Relaxed structures from a DFT study of H on S's site in free-standing monolayer GaS

They can include metastable forms and reference structures, such as a clean host or a free molecule. Learned potentials proposed many of the starting structures, and made any amorphous part.

A slab (Ga72HS71, charge -1), relaxed in r2SCAN+rVV10:
144
Lattice="21.4627 0 0 -10.7314 18.5873 0 0 0 21" pbc="T T F"
S 17.879 2.034 8.183
S 0.05 2.092 8.185
S 3.598 2.091 8.216
S 7.174 2.07 8.202
S 10.738 2.061 8.202
S 14.305 2.053 8.203
S -1.762 5.138 8.209
S 1.821 5.169 8.217
S 5.398 5.182 8.196
S 8.973 5.175 8.204
S 12.547 5.167 8.217
S 16.123 5.151 8.229
S 0.002 8.243 8.228
S 3.591 8.277 8.2
S 7.179 8.282 8.204
S 10.758 8.276 8.221
S 14.327 8.262 8.24
S -1.804 11.343 8.23
S 1.772 11.344 8.22
S 5.365 11.368 8.2
S 8.959 11.38 8.216
S 12.53 11.375 8.24
S -0.027 14.442 8.219
S 3.549 14.44 8.205
S -3.6 14.452 8.231
S 7.141 14.46 8.202
S 10.734 14.485 8.229
S -1.81 17.549 8.22
S 1.759 17.539 8.206
S 5.33 17.534 8.196
S -8.951 17.589 8.209
S -5.381 17.567 8.229
S 8.911 17.564 8.179
S -3.569 8.23 8.261
S -5.373 11.354 8.257
S -7.177 14.479 8.26
Ga 3.557 0.034 9.301
Ga 7.137 0.011 9.294
Ga 21.436 0.032 9.315
Ga 1.808 3.109 9.346
Ga 5.386 3.114 9.275
Ga 8.958 3.104 9.275
Ga 12.529 3.092 9.279
Ga 16.119 3.067 9.277
Ga 19.693 3.058 9.315
Ga -3.525 6.141 9.321
Ga 0.019 6.162 9.301
Ga 3.602 6.207 9.274
Ga 7.181 6.211 9.273
Ga 10.759 6.204 9.286
Ga 14.343 6.185 9.301
Ga -5.346 9.281 9.327
Ga -1.779 9.274 9.312
Ga 1.79 9.274 9.293
Ga 5.378 9.304 9.274
Ga 8.964 9.314 9.285
Ga 12.542 9.306 9.307
Ga -7.156 12.415 9.326
Ga -3.581 12.39 9.314
Ga -0.016 12.376 9.296
Ga 3.565 12.378 9.282
Ga 7.153 12.403 9.278
Ga 10.739 12.426 9.301
Ga -5.379 15.508 9.312
Ga -1.811 15.484 9.297
Ga 1.765 15.476 9.283
Ga 5.342 15.479 9.273
Ga 8.926 15.524 9.276
Ga -8.964 15.561 9.32
Ga -0.018 18.584 9.283
Ga 3.555 18.573 9.274
Ga 7.128 18.572 9.28
Ga 7.121 0.016 11.733
Ga 3.51 0.072 11.741
Ga 21.114 0.372 11.741
Ga 19.829 2.609 11.74
Ga 5.427 3.128 11.707
Ga 8.969 3.107 11.711
Ga 12.524 3.089 11.715
Ga 16.102 3.053 11.713
Ga 0.028 6.103 11.741
Ga 3.636 6.238 11.707
Ga 7.196 6.22 11.709
Ga 10.767 6.206 11.722
Ga 14.356 6.179 11.738
Ga -1.777 9.253 11.747
Ga 1.786 9.258 11.732
Ga 5.386 9.314 11.71
Ga 8.969 9.319 11.721
Ga 12.546 9.309 11.744
Ga -0.021 12.369 11.734
Ga 3.558 12.367 11.719
Ga 7.148 12.4 11.713
Ga 10.741 12.44 11.737
Ga -5.397 15.521 11.747
Ga -1.82 15.484 11.734
Ga 1.755 15.471 11.72
Ga 5.324 15.459 11.711
Ga 8.906 15.515 11.712
Ga 7.061 18.534 11.731
Ga -0.032 18.583 11.72
Ga 3.529 18.567 11.711
Ga 1.874 3.153 11.805
Ga -3.459 6.032 11.761
Ga -5.331 9.257 11.764
Ga -7.168 12.44 11.763
Ga -3.585 12.388 11.751
Ga -9.025 15.672 11.76
H 0.739 2.502 12.641
S 14.284 2.041 12.787
S 17.811 1.991 12.809
S 3.698 2.117 12.815
S 7.2 2.084 12.797
S 10.737 2.063 12.793
S -1.666 4.888 12.758
S 16.129 5.114 12.804
S 1.896 5.248 12.815
S 5.423 5.197 12.784
S 8.977 5.176 12.787
S 12.546 5.156 12.794
S -3.537 8.167 12.803
S 0.004 8.206 12.802
S 14.324 8.248 12.821
S 3.617 8.294 12.797
S 7.182 8.285 12.785
S 10.751 8.273 12.8
S -1.8 11.334 12.816
S 1.772 11.333 12.797
S -5.372 11.355 12.818
S 5.366 11.367 12.792
S 8.949 11.385 12.793
S 12.516 11.379 12.82
S -0.03 14.44 12.801
S 3.537 14.427 12.791
S 7.121 14.447 12.785
S -7.216 14.538 12.803
S -3.606 14.461 12.816
S 10.704 14.509 12.803
S 1.743 17.536 12.792
S 5.276 17.503 12.799
S 8.839 17.524 12.811
S -5.413 17.587 12.802
S -1.82 17.554 12.798
S -9.12 17.797 12.758

A slab (Ga72HS71, charge -2, net moment 1 μB), relaxed in r2SCAN+rVV10:
144
Lattice="21.4627 0 0 -10.7314 18.5873 0 0 0 21" pbc="T T F"
S 17.839 2.01 8.119
S -1.783 5.205 8.114
S 3.599 2.046 8.195
S -0.017 2.128 8.219
S 7.167 2.059 8.194
S 10.731 2.058 8.19
S 14.292 2.054 8.191
S 1.797 5.181 8.176
S 5.372 5.172 8.201
S 8.951 5.172 8.2
S 12.524 5.169 8.197
S 16.105 5.16 8.198
S -3.587 8.268 8.224
S 0.001 8.261 8.223
S 3.585 8.266 8.22
S 7.164 8.28 8.214
S 10.737 8.282 8.218
S 14.308 8.276 8.218
S -5.379 11.375 8.24
S -1.798 11.357 8.225
S 1.786 11.354 8.223
S 5.371 11.37 8.23
S 8.951 11.389 8.243
S 12.515 11.389 8.249
S -0.01 14.446 8.225
S 3.573 14.448 8.23
S -3.593 14.457 8.238
S -1.799 17.545 8.217
S 1.776 17.539 8.208
S 5.358 17.538 8.231
S -5.381 17.556 8.248
S -7.181 14.492 8.275
S 7.168 14.482 8.259
S 10.731 14.502 8.278
S -8.981 17.609 8.314
S 8.975 17.605 8.321
Ga 7.141 0.003 9.294
Ga 17.879 0.023 9.33
Ga 1.791 3.11 9.29
Ga 5.359 3.091 9.269
Ga 8.945 3.094 9.265
Ga 12.524 3.092 9.264
Ga 16.13 3.065 9.25
Ga 19.58 3.146 9.318
Ga -3.534 6.162 9.272
Ga -0.013 6.156 9.267
Ga 3.561 6.177 9.285
Ga 7.155 6.201 9.274
Ga 10.741 6.204 9.274
Ga 14.328 6.192 9.272
Ga -5.362 9.299 9.302
Ga -1.79 9.281 9.295
Ga 1.785 9.281 9.295
Ga 5.365 9.299 9.294
Ga 8.948 9.316 9.296
Ga 12.527 9.314 9.299
Ga -7.159 12.425 9.328
Ga -3.582 12.393 9.309
Ga -0.007 12.379 9.297
Ga 3.571 12.387 9.302
Ga 7.155 12.418 9.315
Ga 10.732 12.442 9.331
Ga -5.378 15.504 9.332
Ga -1.799 15.485 9.299
Ga 1.782 15.482 9.293
Ga 5.362 15.493 9.318
Ga -0.007 18.583 9.277
Ga 3.574 18.582 9.28
Ga 3.559 0.02 9.359
Ga -8.961 15.563 9.387
Ga 8.948 15.551 9.369
Ga 0.001 0.149 9.521
Ga 7.15 -0.001 11.732
Ga 1.839 3.028 11.727
Ga 5.42 3.093 11.699
Ga 8.967 3.095 11.7
Ga 12.524 3.091 11.699
Ga 16.119 3.064 11.687
Ga -3.501 6.094 11.713
Ga -0.014 6.09 11.715
Ga 3.561 6.15 11.722
Ga 7.163 6.204 11.709
Ga 10.746 6.203 11.71
Ga 14.334 6.188 11.707
Ga -5.347 9.275 11.738
Ga -1.788 9.253 11.731
Ga 1.78 9.253 11.731
Ga 5.358 9.283 11.73
Ga 8.95 9.313 11.732
Ga 12.53 9.309 11.735
Ga -3.575 12.379 11.746
Ga -0.008 12.366 11.735
Ga 3.562 12.371 11.739
Ga -1.796 15.479 11.736
Ga 1.777 15.477 11.731
Ga -0.008 18.582 11.715
Ga 3.554 18.58 11.717
Ga 3.536 0.011 11.805
Ga 19.829 2.801 11.76
Ga -7.153 12.419 11.764
Ga 7.143 12.401 11.751
Ga 10.734 12.447 11.768
Ga -5.375 15.497 11.77
Ga 5.351 15.478 11.755
Ga -8.963 15.622 11.825
Ga 8.928 15.56 11.804
Ga 7.118 18.581 11.782
Ga -0.24 0.63 11.988
H 0.974 1.904 12.528
S 3.719 2.096 12.82
S 7.216 2.07 12.792
S 10.742 2.065 12.782
S 14.281 2.062 12.773
S 17.807 2.055 12.823
S -1.759 5.039 12.786
S 1.8 5.123 12.803
S 16.105 5.141 12.761
S 5.395 5.167 12.779
S 8.959 5.167 12.774
S 12.53 5.162 12.775
S -3.57 8.214 12.788
S -0.002 8.202 12.778
S 3.581 8.239 12.797
S 7.165 8.266 12.795
S 10.738 8.264 12.796
S 14.312 8.253 12.798
S -5.361 11.346 12.817
S -1.788 11.329 12.809
S 1.776 11.327 12.807
S 5.352 11.342 12.811
S 8.943 11.368 12.817
S 12.519 11.366 12.823
S -3.569 14.442 12.821
S -0.008 14.436 12.804
S 3.549 14.432 12.813
S 7.124 14.436 12.838
S -7.155 14.466 12.845
S -1.784 17.548 12.798
S 1.762 17.543 12.795
S 5.294 17.533 12.818
S -5.34 17.557 12.827
S 10.723 14.488 12.86
S -8.972 17.643 12.871
S 8.85 17.559 12.886

A slab (Ga72HS71, charge +1), relaxed in HSE06:
144
Lattice="21.5908 0 0 -10.7954 18.6982 0 0 0 21" pbc="T T F"
S 0.004 2.086 8.126
S 3.602 2.082 8.22
S 17.995 2.081 8.22
S -1.794 5.226 8.198
S 1.801 5.225 8.197
S -3.596 8.322 8.248
S 0.003 8.342 8.228
S 3.602 8.322 8.25
S -7.19 14.534 8.25
S 10.798 14.519 8.238
S -8.972 17.633 8.199
S 8.977 17.633 8.197
S -5.39 17.663 8.243
S 5.395 17.663 8.242
S 7.193 2.086 8.275
S 10.798 2.086 8.284
S 14.403 2.086 8.274
S 5.401 5.196 8.257
S 8.998 5.192 8.277
S 12.598 5.192 8.276
S 16.196 5.196 8.255
S 7.198 8.304 8.266
S 10.798 8.3 8.272
S 14.398 8.305 8.265
S -5.394 11.428 8.258
S -1.798 11.446 8.252
S 1.804 11.446 8.252
S 5.4 11.427 8.258
S 8.996 11.412 8.259
S 12.6 11.412 8.259
S 7.196 14.534 8.251
S -3.595 14.553 8.258
S 0.003 14.56 8.261
S 3.601 14.553 8.258
S -1.796 17.672 8.266
S 1.801 17.672 8.266
Ga 0.003 0.014 9.107
Ga -1.784 3.139 9.204
Ga 1.791 3.139 9.204
Ga 3.608 0.002 9.279
Ga 7.2 0.005 9.329
Ga 10.798 0.007 9.34
Ga 14.396 0.005 9.328
Ga 17.988 0.001 9.279
Ga 5.39 3.125 9.322
Ga 8.996 3.12 9.347
Ga 12.6 3.12 9.347
Ga 16.206 3.125 9.32
Ga -3.596 6.246 9.299
Ga 3.601 6.245 9.3
Ga 7.2 6.232 9.336
Ga 10.798 6.227 9.344
Ga 14.397 6.232 9.334
Ga 0.004 6.267 9.272
Ga 8.998 9.336 9.334
Ga 12.598 9.336 9.333
Ga -5.396 9.351 9.324
Ga -1.797 9.369 9.308
Ga 1.803 9.369 9.309
Ga 5.402 9.351 9.326
Ga 10.798 12.438 9.319
Ga -3.597 12.475 9.323
Ga 0.003 12.481 9.322
Ga 3.603 12.475 9.323
Ga 7.199 12.453 9.323
Ga 14.398 12.453 9.322
Ga -5.393 15.585 9.316
Ga -1.796 15.593 9.329
Ga 1.802 15.593 9.329
Ga 5.399 15.586 9.316
Ga 9.002 15.554 9.292
Ga 12.596 15.553 9.293
Ga 10.796 18.352 11.551
Ga 3.579 0.012 11.737
Ga 18.016 0.011 11.736
Ga -1.702 3.187 11.661
Ga 1.707 3.187 11.661
Ga 0.003 6.282 11.736
Ga 7.184 0.009 11.79
Ga 10.798 0.008 11.802
Ga 14.412 0.009 11.789
Ga 5.337 3.124 11.787
Ga 8.981 3.119 11.81
Ga 12.615 3.119 11.81
Ga 16.259 3.124 11.785
Ga -3.589 6.238 11.763
Ga 3.593 6.238 11.765
Ga 7.192 6.226 11.799
Ga 10.798 6.224 11.808
Ga 14.405 6.226 11.797
Ga -5.392 9.347 11.787
Ga 5.398 9.347 11.788
Ga 8.996 9.333 11.797
Ga 12.6 9.333 11.796
Ga -1.797 9.371 11.77
Ga 1.803 9.371 11.771
Ga 7.2 12.45 11.785
Ga 10.798 12.43 11.783
Ga 14.397 12.45 11.785
Ga -3.599 12.478 11.785
Ga 0.003 12.482 11.784
Ga 3.605 12.478 11.785
Ga 9.001 15.525 11.762
Ga 12.597 15.523 11.762
Ga -5.401 15.595 11.777
Ga -1.8 15.597 11.791
Ga 1.805 15.597 11.791
Ga 5.406 15.595 11.777
H 0.003 2.594 12.107
S 3.435 2.088 12.795
S 18.16 2.088 12.793
S -1.756 5.184 12.81
S 1.761 5.184 12.811
S -3.58 8.305 12.84
S 0.003 8.327 12.834
S 3.585 8.305 12.841
S -1.798 11.44 12.847
S 1.804 11.44 12.848
S -7.2 14.545 12.846
S 7.206 14.546 12.844
S 10.798 14.522 12.845
S -9.033 17.667 12.812
S -5.441 17.682 12.838
S 5.445 17.683 12.837
S 9.036 17.667 12.814
S 7.142 2.085 12.854
S 10.798 2.084 12.868
S 14.454 2.085 12.853
S 5.367 5.191 12.853
S 8.988 5.193 12.874
S 12.609 5.193 12.873
S 16.23 5.191 12.852
S 7.189 8.304 12.862
S 10.799 8.304 12.867
S 14.408 8.303 12.861
S -5.392 11.427 12.853
S 5.398 11.428 12.854
S 8.996 11.417 12.858
S 12.6 11.417 12.857
S -3.609 14.56 12.851
S 0.003 14.558 12.854
S 3.614 14.56 12.851
S -1.811 17.674 12.861
S 1.816 17.674 12.86

A slab (Ga72HS71, net moment 1 μB), relaxed in HSE06:
144
Lattice="21.5908 0 0 -10.7954 18.6982 0 0 0 21" pbc="T T F"
S 0.055 2.11 8.144
S 3.637 2.092 8.185
S 7.221 2.081 8.225
S 10.808 2.077 8.237
S 14.398 2.072 8.245
S 17.982 2.054 8.219
S -1.781 5.19 8.229
S 1.831 5.22 8.185
S 5.428 5.211 8.215
S 9.021 5.204 8.235
S 0.003 8.309 8.234
S 3.614 8.329 8.226
S 7.218 8.328 8.235
S 1.794 11.424 8.243
S 5.404 11.438 8.239
S -0.011 14.536 8.246
S 3.587 14.536 8.241
S 7.195 14.55 8.247
S 5.379 17.648 8.238
S -8.991 17.678 8.231
S -5.397 17.663 8.234
S -1.804 17.656 8.243
S 1.788 17.652 8.241
S 8.972 17.664 8.221
S 12.614 5.197 8.25
S 16.207 5.187 8.254
S -3.593 8.293 8.268
S 10.815 8.322 8.252
S 14.407 8.312 8.265
S -5.402 11.425 8.274
S -1.807 11.419 8.252
S 9.009 11.442 8.251
S 12.602 11.438 8.266
S -3.608 14.54 8.252
S -7.21 14.557 8.269
S 10.797 14.56 8.255
Ga -0.012 0.053 9.211
Ga -1.762 3.081 9.208
Ga 3.61 0.034 9.286
Ga 7.195 0.007 9.301
Ga 10.789 0 9.306
Ga 5.421 3.13 9.276
Ga 9.012 3.123 9.298
Ga 12.601 3.116 9.31
Ga 16.201 3.107 9.309
Ga 1.861 3.151 9.274
Ga -3.575 6.208 9.324
Ga 0.035 6.225 9.286
Ga 3.621 6.245 9.276
Ga 7.22 6.246 9.294
Ga 10.814 6.24 9.311
Ga 14.411 6.231 9.323
Ga -5.385 9.343 9.337
Ga -1.791 9.341 9.318
Ga 1.804 9.344 9.302
Ga 5.412 9.359 9.299
Ga 9.012 9.362 9.312
Ga 12.608 9.358 9.328
Ga -7.196 12.48 9.337
Ga -3.598 12.466 9.326
Ga -0.006 12.458 9.313
Ga 3.595 12.46 9.307
Ga 7.2 12.472 9.311
Ga 10.802 12.482 9.324
Ga -9.006 15.615 9.325
Ga -5.4 15.593 9.318
Ga -1.808 15.58 9.313
Ga 1.788 15.575 9.308
Ga 5.384 15.574 9.308
Ga 8.992 15.594 9.31
Ga 3.585 18.69 9.307
Ga 7.174 18.686 9.308
Ga 3.566 0.053 11.747
Ga 21.381 0.169 11.68
Ga 19.824 2.851 11.677
Ga 1.849 3.14 11.742
Ga 5.425 3.135 11.738
Ga 0.029 6.176 11.746
Ga 3.627 6.243 11.739
Ga 7.177 0.011 11.764
Ga 10.777 -0.001 11.768
Ga 9.009 3.123 11.759
Ga 12.597 3.114 11.771
Ga 16.193 3.098 11.771
Ga -3.537 6.14 11.785
Ga 7.221 6.247 11.755
Ga 10.814 6.24 11.773
Ga 14.417 6.226 11.785
Ga -5.375 9.327 11.799
Ga -1.788 9.322 11.778
Ga 1.798 9.325 11.764
Ga 5.41 9.356 11.76
Ga 9.012 9.363 11.773
Ga 12.61 9.358 11.79
Ga 3.588 12.449 11.769
Ga -7.205 12.496 11.799
Ga -3.6 12.464 11.787
Ga -0.01 12.451 11.774
Ga 7.196 12.469 11.772
Ga 10.801 12.49 11.786
Ga -5.414 15.604 11.778
Ga -1.816 15.58 11.774
Ga 1.78 15.571 11.77
Ga 5.373 15.563 11.769
Ga 8.981 15.594 11.773
Ga -9.046 15.683 11.787
Ga 3.57 18.686 11.768
Ga 7.138 18.665 11.775
H 0.549 2.378 12.344
S 17.976 2.033 12.843
S 3.639 2.114 12.815
S 7.21 2.091 12.821
S 10.797 2.077 12.833
S 14.388 2.064 12.836
S -1.712 4.99 12.762
S 1.849 5.205 12.814
S 5.424 5.208 12.809
S 9.012 5.201 12.828
S 12.61 5.191 12.84
S 16.217 5.166 12.845
S -3.566 8.246 12.839
S 0.004 8.26 12.823
S 3.616 8.313 12.821
S 7.211 8.321 12.828
S 10.807 8.317 12.843
S -5.399 11.426 12.85
S -1.803 11.406 12.844
S 1.79 11.404 12.832
S 5.398 11.428 12.834
S 9.001 11.442 12.841
S -3.617 14.549 12.844
S -0.017 14.533 12.837
S 3.577 14.525 12.836
S 7.183 14.546 12.836
S -7.235 14.604 12.839
S 10.784 14.579 12.847
S 1.774 17.65 12.835
S 5.352 17.633 12.843
S -5.437 17.688 12.824
S -1.822 17.662 12.831
S 8.951 17.672 12.843
S -9.127 17.839 12.763
S 14.406 8.303 12.856
S 12.594 11.441 12.856

A slab (Ga72HS71, net moment 1 μB), relaxed in HSE06:
144
Lattice="21.5908 0 0 -10.7954 18.6982 0 0 0 21" pbc="T T F"
S 0 2.015 8.142
S -8.951 17.619 8.139
S 8.951 17.619 8.139
S -1.787 5.194 8.238
S 1.787 5.194 8.238
S -3.591 8.305 8.245
S 0 8.323 8.237
S 3.591 8.305 8.245
S -5.39 11.415 8.239
S -1.798 11.435 8.242
S 1.798 11.435 8.243
S 5.39 11.415 8.239
S 8.992 11.407 8.233
S 12.599 11.407 8.233
S -7.185 14.521 8.224
S -3.595 14.547 8.244
S 3.596 14.547 8.244
S 7.186 14.521 8.224
S 10.796 14.524 8.216
S 0 14.554 8.25
S -5.394 17.66 8.243
S 5.394 17.66 8.243
S 3.581 2.078 8.253
S 7.18 2.082 8.277
S 10.796 2.081 8.281
S 14.411 2.082 8.277
S 18.011 2.078 8.253
S 5.391 5.184 8.26
S 8.993 5.183 8.269
S 12.598 5.183 8.269
S 16.2 5.184 8.26
S 7.192 8.295 8.252
S 10.796 8.291 8.253
S 14.399 8.295 8.252
S -1.799 17.669 8.258
S 1.8 17.669 8.258
Ga -1.736 3.086 9.245
Ga 1.736 3.085 9.245
Ga 10.796 18.59 9.196
Ga 5.371 3.112 9.335
Ga 8.987 3.111 9.342
Ga 12.605 3.111 9.342
Ga 16.22 3.112 9.335
Ga -3.589 6.228 9.311
Ga 0 6.249 9.306
Ga 3.59 6.228 9.311
Ga 7.191 6.223 9.327
Ga 10.796 6.221 9.33
Ga 14.401 6.223 9.327
Ga -5.393 9.343 9.31
Ga 5.393 9.343 9.31
Ga 8.995 9.336 9.311
Ga 12.596 9.336 9.311
Ga -1.798 9.359 9.307
Ga 1.798 9.359 9.307
Ga -3.6 12.469 9.307
Ga 0 12.475 9.31
Ga 3.6 12.469 9.307
Ga 7.194 12.452 9.299
Ga 10.796 12.451 9.29
Ga 14.397 12.452 9.299
Ga -8.992 15.574 9.269
Ga -5.404 15.577 9.303
Ga -1.801 15.588 9.317
Ga 1.802 15.588 9.317
Ga 5.404 15.577 9.303
Ga 8.992 15.574 9.27
Ga -7.217 18.678 9.289
Ga -3.605 18.694 9.326
Ga 0 18.696 9.333
Ga 3.605 18.694 9.326
Ga 7.217 18.677 9.289
Ga -1.645 3.185 11.704
Ga 1.646 3.185 11.704
Ga 10.796 12.451 11.75
Ga 9.004 15.58 11.733
Ga 12.588 15.58 11.733
Ga -10.795 18.694 11.668
Ga 7.172 0 11.785
Ga 10.796 0 11.794
Ga 14.42 0 11.785
Ga 5.312 3.115 11.798
Ga 8.971 3.111 11.804
Ga 12.62 3.11 11.804
Ga 16.279 3.115 11.798
Ga -3.591 6.246 11.771
Ga 3.591 6.246 11.771
Ga 7.186 6.222 11.789
Ga 10.796 6.22 11.792
Ga 14.405 6.222 11.789
Ga 0 6.286 11.769
Ga 8.995 9.338 11.772
Ga 12.596 9.338 11.772
Ga -5.396 9.351 11.771
Ga -1.801 9.373 11.769
Ga 1.801 9.373 11.769
Ga 5.396 9.351 11.771
Ga -3.606 12.479 11.769
Ga 0 12.482 11.772
Ga 3.606 12.479 11.769
Ga 7.199 12.459 11.76
Ga 14.392 12.459 11.759
Ga -5.418 15.588 11.765
Ga -1.806 15.593 11.778
Ga 1.806 15.593 11.778
Ga 5.419 15.588 11.765
Ga -7.262 18.691 11.751
Ga 7.263 18.692 11.751
H 0 2.877 12.304
S 3.419 2.087 12.803
S 18.172 2.087 12.803
S -1.782 5.223 12.833
S 1.782 5.222 12.833
S -3.592 8.321 12.837
S 0 8.349 12.843
S 3.592 8.321 12.837
S 7.191 8.306 12.841
S 10.796 8.303 12.843
S 14.401 8.306 12.841
S -5.399 11.427 12.833
S -1.803 11.447 12.836
S 1.803 11.447 12.836
S 5.399 11.427 12.833
S 8.998 11.419 12.826
S 12.593 11.419 12.826
S -7.207 14.532 12.82
S 7.208 14.532 12.82
S 10.796 14.532 12.795
S -3.612 14.557 12.834
S 0 14.557 12.84
S 3.612 14.557 12.834
S -9.031 17.636 12.808
S 9.031 17.637 12.808
S -5.441 17.674 12.824
S 5.442 17.674 12.824
S 7.137 2.078 12.851
S 10.796 2.078 12.857
S 14.454 2.078 12.851
S 5.37 5.194 12.853
S 8.987 5.19 12.861
S 12.604 5.19 12.861
S 16.221 5.194 12.853
S -1.813 17.668 12.85
S 1.813 17.668 12.85

A slab (Ga72HS71, charge -1), relaxed in HSE06:
144
Lattice="21.5908 0 0 -10.7954 18.6982 0 0 0 21" pbc="T T F"
S 17.983 2.048 8.177
S 0.05 2.11 8.183
S 3.622 2.103 8.2
S 7.217 2.082 8.192
S 10.802 2.075 8.194
S 14.389 2.067 8.198
S -1.776 5.169 8.21
S 1.83 5.206 8.199
S 5.43 5.215 8.184
S 9.027 5.208 8.194
S 12.621 5.2 8.212
S 16.218 5.184 8.229
S -0.001 8.294 8.224
S 3.61 8.33 8.189
S 7.222 8.334 8.193
S 10.822 8.329 8.215
S 14.412 8.313 8.239
S -1.818 11.412 8.229
S 1.78 11.415 8.213
S 5.396 11.439 8.192
S 12.604 11.446 8.238
S 9.012 11.451 8.21
S -3.623 14.54 8.23
S -0.03 14.53 8.215
S 3.568 14.529 8.199
S 7.182 14.549 8.197
S 10.797 14.575 8.228
S 1.768 17.646 8.199
S 5.361 17.642 8.193
S -9.008 17.698 8.208
S -5.416 17.672 8.226
S -1.822 17.654 8.214
S 8.963 17.671 8.174
S -3.592 8.281 8.259
S -5.407 11.425 8.257
S -7.222 14.568 8.259
Ga 3.577 0.038 9.288
Ga 7.179 0.013 9.278
Ga 10.776 -0.002 9.267
Ga 21.56 0.037 9.304
Ga 1.827 3.136 9.322
Ga 5.418 3.133 9.254
Ga 9.01 3.125 9.257
Ga 12.602 3.112 9.265
Ga 16.213 3.086 9.266
Ga 19.808 3.075 9.305
Ga -3.549 6.181 9.313
Ga 0.02 6.2 9.287
Ga 3.621 6.247 9.252
Ga 10.822 6.243 9.27
Ga 14.426 6.224 9.291
Ga 7.223 6.251 9.253
Ga -5.38 9.339 9.318
Ga -1.792 9.331 9.302
Ga 1.799 9.332 9.276
Ga 5.409 9.362 9.255
Ga 9.016 9.372 9.269
Ga 12.615 9.364 9.296
Ga -7.2 12.492 9.318
Ga -3.604 12.466 9.305
Ga -0.018 12.452 9.284
Ga 3.585 12.455 9.265
Ga 7.195 12.479 9.262
Ga 10.801 12.503 9.289
Ga -5.413 15.603 9.303
Ga -1.823 15.579 9.285
Ga 1.774 15.571 9.269
Ga 5.373 15.573 9.26
Ga 8.977 15.62 9.264
Ga -9.019 15.657 9.312
Ga 3.575 18.686 9.261
Ga 7.172 18.686 9.269
Ga 7.163 0.018 11.741
Ga 5.46 3.147 11.711
Ga 9.021 3.127 11.717
Ga 12.596 3.11 11.724
Ga 16.193 3.072 11.726
Ga 10.828 6.245 11.73
Ga 3.655 6.277 11.709
Ga 7.237 6.259 11.713
Ga 1.795 9.316 11.739
Ga 5.417 9.371 11.715
Ga 9.02 9.377 11.729
Ga -0.022 12.444 11.746
Ga 3.578 12.444 11.727
Ga 7.189 12.475 11.722
Ga 10.802 12.516 11.75
Ga -1.831 15.578 11.747
Ga 1.764 15.565 11.73
Ga 5.354 15.553 11.721
Ga 8.955 15.611 11.725
Ga 7.103 18.648 11.746
Ga -0.033 18.696 11.729
Ga 3.548 18.68 11.722
Ga 3.528 0.077 11.753
Ga 21.235 0.374 11.754
Ga 19.932 2.626 11.757
Ga 1.9 3.179 11.803
Ga -3.483 6.073 11.776
Ga 0.029 6.14 11.751
Ga 14.438 6.218 11.751
Ga -5.364 9.316 11.779
Ga -1.789 9.309 11.761
Ga 12.619 9.367 11.757
Ga -7.212 12.517 11.779
Ga -3.607 12.464 11.766
Ga -5.431 15.616 11.762
Ga -9.08 15.768 11.775
H 0.75 2.518 12.621
S 17.906 2.002 12.821
S 3.723 2.133 12.818
S 7.242 2.099 12.795
S 10.798 2.077 12.793
S 14.364 2.055 12.79
S -1.68 4.925 12.761
S 16.222 5.146 12.808
S 5.453 5.229 12.777
S 9.027 5.208 12.784
S 12.616 5.189 12.796
S 1.907 5.281 12.816
S -3.56 8.22 12.81
S 0.006 8.257 12.802
S 3.637 8.344 12.793
S 7.222 8.336 12.782
S 10.812 8.323 12.802
S 14.407 8.299 12.826
S -5.406 11.425 12.825
S -1.81 11.403 12.821
S 1.783 11.402 12.797
S 5.396 11.435 12.791
S 12.588 11.449 12.825
S 8.999 11.453 12.794
S -3.628 14.55 12.822
S -0.03 14.528 12.804
S 3.557 14.515 12.792
S 7.16 14.533 12.788
S -7.259 14.626 12.81
S 10.765 14.597 12.807
S 1.751 17.642 12.793
S 5.305 17.609 12.8
S 8.886 17.629 12.82
S -5.445 17.696 12.804
S -1.831 17.662 12.8
S -9.174 17.903 12.761
